Relaxed crystal structures

Cs4SbCl (P4/mmm), relaxed in r2SCAN+rVV10:
{"group": "P4/mmm", "cell": {"a": 6.174, "c": 8.376}, "sites": [["Sb", "1a", 0, 0, 0], ["Cl", "1d", 0.5, 0.5, 0.5], ["Cs", "4i", 0, 0.5, 0.2589]]}

Cs4PdTe2 (R-3m), relaxed in r2SCAN+rVV10:
{"group": "R-3m", "cell": {"a": 6.116, "c": 30.965}, "sites": [["Pd", "3a", 0, 0, 0], ["Te", "6c", 0, 0, 0.084], ["Cs", "6c", 0, 0, 0.2064], ["Cs", "6c", 0, 0, 0.3656]]}

Cs4I3Cl (P4/mmm), relaxed in r2SCAN:
{"group": "P4/mmm", "cell": {"a": 4.49, "c": 18.073}, "sites": [["Cl", "1a", 0, 0, 0], ["Cs", "2h", 0.5, 0.5, 0.1105], ["I", "2g", 0, 0, 0.2409], ["Cs", "2h", 0.5, 0.5, 0.3705], ["I", "1b", 0, 0, 0.5]]}

Cs4I3Cl (P4/mmm), relaxed in r2SCAN+rVV10:
{"group": "P4/mmm", "cell": {"a": 4.418, "c": 35.627}, "sites": [["Cs", "1c", 0.5, 0.5, 0], ["Cl", "2g", 0, 0, 0.0557], ["Cs", "2h", 0.5, 0.5, 0.1106], ["I", "2g", 0, 0, 0.176], ["Cs", "2h", 0.5, 0.5, 0.2409], ["I", "2g", 0, 0, 0.3057], ["Cs", "2h", 0.5, 0.5, 0.3705], ["I", "2g", 0, 0, 0.4352], ["Cs", "1d", 0.5, 0.5, 0.5]]}

Cs4I3Cl (Pmmm), relaxed in r2SCAN+rVV10:
{"group": "Pmmm", "cell": {"a": 4.445, "b": 6.322, "c": 12.486}, "sites": [["Cs", "1a", 0, 0, 0], ["Cs", "1c", 0, 0, 0.5], ["Cs", "2r", 0, 0.5, 0.2687], ["I", "1f", 0.5, 0.5, 0], ["I", "2s", 0.5, 0, 0.2542], ["Cl", "1h", 0.5, 0.5, 0.5]]}
